Relaxed structures from a DFT study of CH3I adsorbed on N/Ti-terminated TiN(100)

They can include metastable forms and reference structures, such as a clean host or a free molecule. Learned potentials proposed many of the starting structures, and made any amorphous part.

A slab (CH3IN48Ti48), relaxed in rev-vdW-DF2 with the first 48 atoms held:
101
Lattice="10.7848 0 0 -4.148 9.9552 0 0 0 25" pbc="T T F"
N 0.01 0 6
Ti 2.084 0.415 6
N 4.158 0.83 6
Ti 6.232 1.244 6
N 8.306 1.659 6
Ti -0.405 2.074 6
N 1.669 2.489 6
Ti 3.743 2.904 6
N 5.817 3.318 6
Ti 7.891 3.733 6
N -0.82 4.148 6
Ti 1.254 4.563 6
N 3.328 4.978 6
Ti 5.402 5.392 6
N 7.476 5.807 6
Ti -1.234 6.222 6
N 0.84 6.637 6
Ti 2.914 7.052 6
N 4.988 7.466 6
Ti 7.062 7.881 6
N -1.649 8.296 6
Ti 0.425 8.711 6
N 2.499 9.126 6
Ti 4.573 9.54 6
Ti 0.01 0 8.115
N 2.084 0.415 8.115
Ti 4.158 0.83 8.115
N 6.232 1.244 8.115
Ti 8.306 1.659 8.115
N -0.405 2.074 8.115
Ti 1.669 2.489 8.115
N 3.743 2.904 8.115
Ti 5.817 3.318 8.115
N 7.891 3.733 8.115
Ti -0.82 4.148 8.115
N 1.254 4.563 8.115
Ti 3.328 4.978 8.115
N 5.402 5.392 8.115
Ti 7.476 5.807 8.115
N -1.234 6.222 8.115
Ti 0.84 6.637 8.115
N 2.914 7.052 8.115
Ti 4.988 7.466 8.115
N 7.062 7.881 8.115
Ti -1.649 8.296 8.115
N 0.425 8.711 8.115
Ti 2.499 9.126 8.115
N 4.573 9.54 8.115
N 0.01 0 10.239
Ti 2.084 0.431 10.231
N 4.156 0.83 10.244
Ti 6.227 1.241 10.22
N 8.308 1.66 10.243
Ti -0.39 2.08 10.231
N 1.669 2.489 10.241
Ti 3.729 2.897 10.23
N 5.815 3.318 10.243
Ti 7.896 3.737 10.221
N -0.818 4.147 10.244
Ti 1.254 4.548 10.23
N 3.328 4.978 10.245
Ti 5.406 5.395 10.221
N 7.477 5.807 10.242
Ti -1.236 6.216 10.22
N 0.84 6.635 10.243
Ti 2.915 7.056 10.221
N 4.988 7.466 10.243
Ti 7.061 7.878 10.223
N -1.649 8.298 10.243
Ti 0.426 8.717 10.221
N 2.498 9.126 10.242
Ti 4.57 9.538 10.223
Ti 4.16 0.83 12.239
Ti 8.302 1.661 12.232
Ti 5.818 3.319 12.235
Ti -0.82 4.15 12.239
Ti 3.332 4.983 12.236
Ti 7.476 5.806 12.237
Ti 0.84 6.637 12.235
Ti 4.987 7.466 12.237
Ti -1.646 8.293 12.232
Ti 2.498 9.125 12.237
Ti -4.141 9.951 12.23
Ti 1.672 2.493 12.288
N 2.084 0.404 12.382
N 6.233 1.245 12.387
N -0.415 2.07 12.382
N 3.755 2.906 12.379
N 7.89 3.733 12.388
N 1.252 4.575 12.378
N 5.403 5.393 12.389
N -1.234 6.223 12.388
N 2.914 7.052 12.389
N 7.062 7.881 12.392
N 0.425 8.71 12.388
N 4.572 9.541 12.392
H 10.284 0.896 15.064
H -3.143 9.832 15.075
I 1.661 2.47 15.341
C 0.45 0.684 15.564
H 0.316 0.498 16.633

A slab (CH3IN48Ti48), relaxed in rev-vdW-DF2 with the first 48 atoms held:
101
Lattice="10.7848 0 0 -4.148 9.9552 0 0 0 25" pbc="T T F"
N 0.01 0 6
Ti 2.084 0.415 6
N 4.158 0.83 6
Ti 6.232 1.244 6
N 8.306 1.659 6
Ti -0.405 2.074 6
N 1.669 2.489 6
Ti 3.743 2.904 6
N 5.817 3.318 6
Ti 7.891 3.733 6
N -0.82 4.148 6
Ti 1.254 4.563 6
N 3.328 4.978 6
Ti 5.402 5.392 6
N 7.476 5.807 6
Ti -1.234 6.222 6
N 0.84 6.637 6
Ti 2.914 7.052 6
N 4.988 7.466 6
Ti 7.062 7.881 6
N -1.649 8.296 6
Ti 0.425 8.711 6
N 2.499 9.126 6
Ti 4.573 9.54 6
Ti 0.01 0 8.115
N 2.084 0.415 8.115
Ti 4.158 0.83 8.115
N 6.232 1.244 8.115
Ti 8.306 1.659 8.115
N -0.405 2.074 8.115
Ti 1.669 2.489 8.115
N 3.743 2.904 8.115
Ti 5.817 3.318 8.115
N 7.891 3.733 8.115
Ti -0.82 4.148 8.115
N 1.254 4.563 8.115
Ti 3.328 4.978 8.115
N 5.402 5.392 8.115
Ti 7.476 5.807 8.115
N -1.234 6.222 8.115
Ti 0.84 6.637 8.115
N 2.914 7.052 8.115
Ti 4.988 7.466 8.115
N 7.062 7.881 8.115
Ti -1.649 8.296 8.115
N 0.425 8.711 8.115
Ti 2.499 9.126 8.115
N 4.573 9.54 8.115
N 0.01 0 10.241
Ti 2.07 0.409 10.23
N 4.156 0.829 10.244
Ti 6.236 1.248 10.221
N 8.307 1.659 10.238
Ti -0.405 2.058 10.231
N 1.669 2.488 10.244
Ti 3.746 2.906 10.221
N 5.817 3.318 10.242
Ti 7.89 3.728 10.221
N -0.82 4.146 10.242
Ti 1.256 4.566 10.221
N 3.329 4.977 10.242
Ti 5.401 5.389 10.221
N 7.476 5.809 10.244
Ti -1.233 6.227 10.219
N 0.84 6.637 10.242
Ti 2.912 7.049 10.221
N 4.988 7.467 10.244
Ti 7.061 7.896 10.23
N -1.65 8.297 10.245
Ti 0.421 8.707 10.219
N 2.501 9.126 10.242
Ti 4.587 9.546 10.231
Ti 4.159 0.83 12.235
Ti 8.301 1.662 12.231
Ti 1.671 2.49 12.238
Ti 5.816 3.319 12.237
Ti -0.818 4.152 12.232
Ti 3.328 4.978 12.237
Ti 7.476 5.806 12.235
Ti 0.84 6.637 12.237
Ti 4.988 7.464 12.238
Ti -1.644 8.292 12.237
Ti 2.496 9.122 12.232
Ti -4.135 9.953 12.288
N 2.095 0.418 12.379
N 6.231 1.243 12.391
N -0.407 2.085 12.382
N 3.743 2.904 12.388
N 7.892 3.734 12.391
N 1.254 4.563 12.389
N 5.402 5.392 12.388
N -1.233 6.221 12.388
N 2.913 7.051 12.389
N 7.063 7.869 12.379
N 0.426 8.71 12.388
N 4.562 9.538 12.382
H 8.182 0.634 15.082
H 9.184 2.151 15.084
I -0.001 0.006 15.345
C 8.983 1.194 15.576
H 8.796 1.316 16.646

A slab (CH3IN48Ti48), relaxed in rev-vdW-DF2 with the first 48 atoms held:
101
Lattice="10.7848 0 0 -4.148 9.9552 0 0 0 25" pbc="T T F"
N 0.01 0 6
Ti 2.084 0.415 6
N 4.158 0.83 6
Ti 6.232 1.244 6
N 8.306 1.659 6
Ti -0.405 2.074 6
N 1.669 2.489 6
Ti 3.743 2.904 6
N 5.817 3.318 6
Ti 7.891 3.733 6
N -0.82 4.148 6
Ti 1.254 4.563 6
N 3.328 4.978 6
Ti 5.402 5.392 6
N 7.476 5.807 6
Ti -1.234 6.222 6
N 0.84 6.637 6
Ti 2.914 7.052 6
N 4.988 7.466 6
Ti 7.062 7.881 6
N -1.649 8.296 6
Ti 0.425 8.711 6
N 2.499 9.126 6
Ti 4.573 9.54 6
Ti 0.01 0 8.115
N 2.084 0.415 8.115
Ti 4.158 0.83 8.115
N 6.232 1.244 8.115
Ti 8.306 1.659 8.115
N -0.405 2.074 8.115
Ti 1.669 2.489 8.115
N 3.743 2.904 8.115
Ti 5.817 3.318 8.115
N 7.891 3.733 8.115
Ti -0.82 4.148 8.115
N 1.254 4.563 8.115
Ti 3.328 4.978 8.115
N 5.402 5.392 8.115
Ti 7.476 5.807 8.115
N -1.234 6.222 8.115
Ti 0.84 6.637 8.115
N 2.914 7.052 8.115
Ti 4.988 7.466 8.115
N 7.062 7.881 8.115
Ti -1.649 8.296 8.115
N 0.425 8.711 8.115
Ti 2.499 9.126 8.115
N 4.573 9.54 8.115
N 0.009 0.001 10.244
Ti 2.079 0.411 10.22
N 4.16 0.831 10.243
Ti 6.247 1.251 10.231
N 8.306 1.659 10.241
Ti -0.419 2.068 10.23
N 1.667 2.488 10.243
Ti 3.748 2.907 10.221
N 5.818 3.317 10.244
Ti 7.891 3.718 10.23
N -0.82 4.148 10.246
Ti 1.258 4.566 10.221
N 3.329 4.977 10.242
Ti 5.401 5.386 10.22
N 7.476 5.805 10.243
Ti -1.233 6.226 10.221
N 0.84 6.637 10.243
Ti 2.913 7.048 10.223
N 4.988 7.468 10.243
Ti 7.063 7.887 10.221
N -1.65 8.297 10.242
Ti 0.422 8.709 10.223
N 2.499 9.126 10.239
Ti 4.573 9.556 10.231
Ti 0.012 0 12.239
Ti 4.154 0.831 12.232
Ti 1.67 2.489 12.235
Ti 5.817 3.32 12.239
Ti -0.816 4.153 12.236
Ti 3.328 4.977 12.237
Ti 7.477 5.808 12.235
Ti 0.839 6.636 12.237
Ti 4.991 7.463 12.232
Ti -1.65 8.296 12.237
Ti 2.496 9.121 12.23
Ti 8.309 1.663 12.288
N 2.085 0.416 12.387
N 6.221 1.24 12.382
N -0.393 2.077 12.378
N 3.742 2.903 12.388
N 7.889 3.745 12.379
N 1.255 4.563 12.389
N 5.403 5.393 12.387
N -1.234 6.223 12.389
N 2.915 7.051 12.392
N 7.062 7.88 12.388
N 0.424 8.711 12.392
N 4.573 9.529 12.382
H 6.149 0.046 15.083
H 3.519 8.999 15.069
I 8.296 1.643 15.341
C 2.961 9.798 15.57
H 2.844 9.604 16.639

A slab (CH3IN48Ti48), relaxed in rev-vdW-DF2 with the first 48 atoms held:
101
Lattice="10.7848 0 0 -4.148 9.9552 0 0 0 25" pbc="T T F"
N 0.01 0 6
Ti 2.084 0.415 6
N 4.158 0.83 6
Ti 6.232 1.244 6
N 8.306 1.659 6
Ti -0.405 2.074 6
N 1.669 2.489 6
Ti 3.743 2.904 6
N 5.817 3.318 6
Ti 7.891 3.733 6
N -0.82 4.148 6
Ti 1.254 4.563 6
N 3.328 4.978 6
Ti 5.402 5.392 6
N 7.476 5.807 6
Ti -1.234 6.222 6
N 0.84 6.637 6
Ti 2.914 7.052 6
N 4.988 7.466 6
Ti 7.062 7.881 6
N -1.649 8.296 6
Ti 0.425 8.711 6
N 2.499 9.126 6
Ti 4.573 9.54 6
Ti 0.01 0 8.115
N 2.084 0.415 8.115
Ti 4.158 0.83 8.115
N 6.232 1.244 8.115
Ti 8.306 1.659 8.115
N -0.405 2.074 8.115
Ti 1.669 2.489 8.115
N 3.743 2.904 8.115
Ti 5.817 3.318 8.115
N 7.891 3.733 8.115
Ti -0.82 4.148 8.115
N 1.254 4.563 8.115
Ti 3.328 4.978 8.115
N 5.402 5.392 8.115
Ti 7.476 5.807 8.115
N -1.234 6.222 8.115
Ti 0.84 6.637 8.115
N 2.914 7.052 8.115
Ti 4.988 7.466 8.115
N 7.062 7.881 8.115
Ti -1.649 8.296 8.115
N 0.425 8.711 8.115
Ti 2.499 9.126 8.115
N 4.573 9.54 8.115
N 0.01 0 10.241
Ti 2.07 0.408 10.23
N 4.156 0.829 10.243
Ti 6.237 1.248 10.221
N 8.307 1.658 10.244
Ti -0.405 2.059 10.23
N 1.669 2.489 10.245
Ti 3.747 2.906 10.221
N 5.818 3.318 10.242
Ti 7.89 3.727 10.22
N -0.82 4.146 10.243
Ti 1.256 4.567 10.221
N 3.328 4.978 10.242
Ti 5.401 5.389 10.223
N 7.477 5.809 10.243
Ti -1.233 6.228 10.221
N 0.839 6.638 10.242
Ti 2.911 7.049 10.223
N 4.987 7.466 10.239
Ti 7.062 7.897 10.231
N -1.651 8.297 10.244
Ti 0.42 8.707 10.22
N 2.501 9.127 10.243
Ti 4.587 9.547 10.231
Ti 4.158 0.83 12.235
Ti 8.305 1.661 12.239
Ti 1.673 2.494 12.236
Ti 5.817 3.318 12.237
Ti -0.819 4.149 12.235
Ti 3.328 4.977 12.237
Ti 7.479 5.804 12.232
Ti 0.839 6.636 12.237
Ti 4.985 7.462 12.23
Ti -1.647 8.296 12.239
Ti 2.495 9.127 12.232
Ti 0.013 0.004 12.288
N 2.096 0.417 12.378
N 6.231 1.244 12.388
N -0.407 2.086 12.379
N 3.744 2.904 12.389
N 7.892 3.734 12.388
N 1.255 4.564 12.389
N 5.403 5.392 12.392
N -1.234 6.221 12.388
N 2.913 7.052 12.392
N 7.062 7.87 12.382
N 0.425 8.712 12.387
N 4.562 9.536 12.382
H 5.996 7.343 15.067
H 4.482 8.35 15.074
I 6.634 9.94 15.341
C 5.439 8.143 15.565
H 5.316 7.951 16.634

A slab (CH3IN48Ti48), relaxed in rev-vdW-DF2 with the first 48 atoms held:
101
Lattice="10.7848 0 0 -4.148 9.9552 0 0 0 25" pbc="T T F"
N 0.01 0 6
Ti 2.084 0.415 6
N 4.158 0.83 6
Ti 6.232 1.244 6
N 8.306 1.659 6
Ti -0.405 2.074 6
N 1.669 2.489 6
Ti 3.743 2.904 6
N 5.817 3.318 6
Ti 7.891 3.733 6
N -0.82 4.148 6
Ti 1.254 4.563 6
N 3.328 4.978 6
Ti 5.402 5.392 6
N 7.476 5.807 6
Ti -1.234 6.222 6
N 0.84 6.637 6
Ti 2.914 7.052 6
N 4.988 7.466 6
Ti 7.062 7.881 6
N -1.649 8.296 6
Ti 0.425 8.711 6
N 2.499 9.126 6
Ti 4.573 9.54 6
Ti 0.01 0 8.115
N 2.084 0.415 8.115
Ti 4.158 0.83 8.115
N 6.232 1.244 8.115
Ti 8.306 1.659 8.115
N -0.405 2.074 8.115
Ti 1.669 2.489 8.115
N 3.743 2.904 8.115
Ti 5.817 3.318 8.115
N 7.891 3.733 8.115
Ti -0.82 4.148 8.115
N 1.254 4.563 8.115
Ti 3.328 4.978 8.115
N 5.402 5.392 8.115
Ti 7.476 5.807 8.115
N -1.234 6.222 8.115
Ti 0.84 6.637 8.115
N 2.914 7.052 8.115
Ti 4.988 7.466 8.115
N 7.062 7.881 8.115
Ti -1.649 8.296 8.115
N 0.425 8.711 8.115
Ti 2.499 9.126 8.115
N 4.573 9.54 8.115
N 0.011 0 10.242
Ti 2.083 0.409 10.22
N 4.158 0.828 10.243
Ti 6.233 1.249 10.221
N 8.306 1.659 10.243
Ti -0.406 2.071 10.223
N 1.67 2.491 10.243
Ti 3.745 2.909 10.221
N 5.817 3.319 10.242
Ti 7.889 3.731 10.223
N -0.82 4.148 10.239
Ti 1.254 4.579 10.231
N 3.327 4.978 10.244
Ti 5.397 5.389 10.22
N 7.478 5.808 10.243
Ti -1.22 6.228 10.231
N 0.84 6.637 10.241
Ti 2.9 7.045 10.23
N 4.986 7.466 10.243
Ti 7.066 7.885 10.221
N -1.648 8.295 10.244
Ti 0.424 8.695 10.23
N 2.499 9.126 10.246
Ti 4.576 9.543 10.221
Ti 0.01 -0.001 12.237
Ti 4.158 0.83 12.235
Ti 8.306 1.659 12.237
Ti 1.672 2.485 12.232
Ti 5.817 3.318 12.237
Ti -0.822 4.143 12.23
Ti 3.33 4.978 12.239
Ti 7.472 5.809 12.232
Ti 4.988 7.467 12.235
Ti -1.65 8.298 12.239
Ti 2.502 9.131 12.236
Ti 0.842 6.64 12.288
N 2.085 0.416 12.387
N 6.232 1.245 12.389
N -0.404 2.074 12.392
N 3.743 2.902 12.388
N 7.891 3.734 12.392
N 1.255 4.551 12.382
N 5.403 5.393 12.387
N -1.245 6.218 12.382
N 2.925 7.054 12.378
N 7.061 7.881 12.388
N 0.423 8.723 12.379
N 4.573 9.541 12.389
H 0.205 4.015 15.062
H -1.314 5.016 15.071
I 0.83 6.615 15.34
C -0.356 4.812 15.561
H -0.479 4.617 16.63
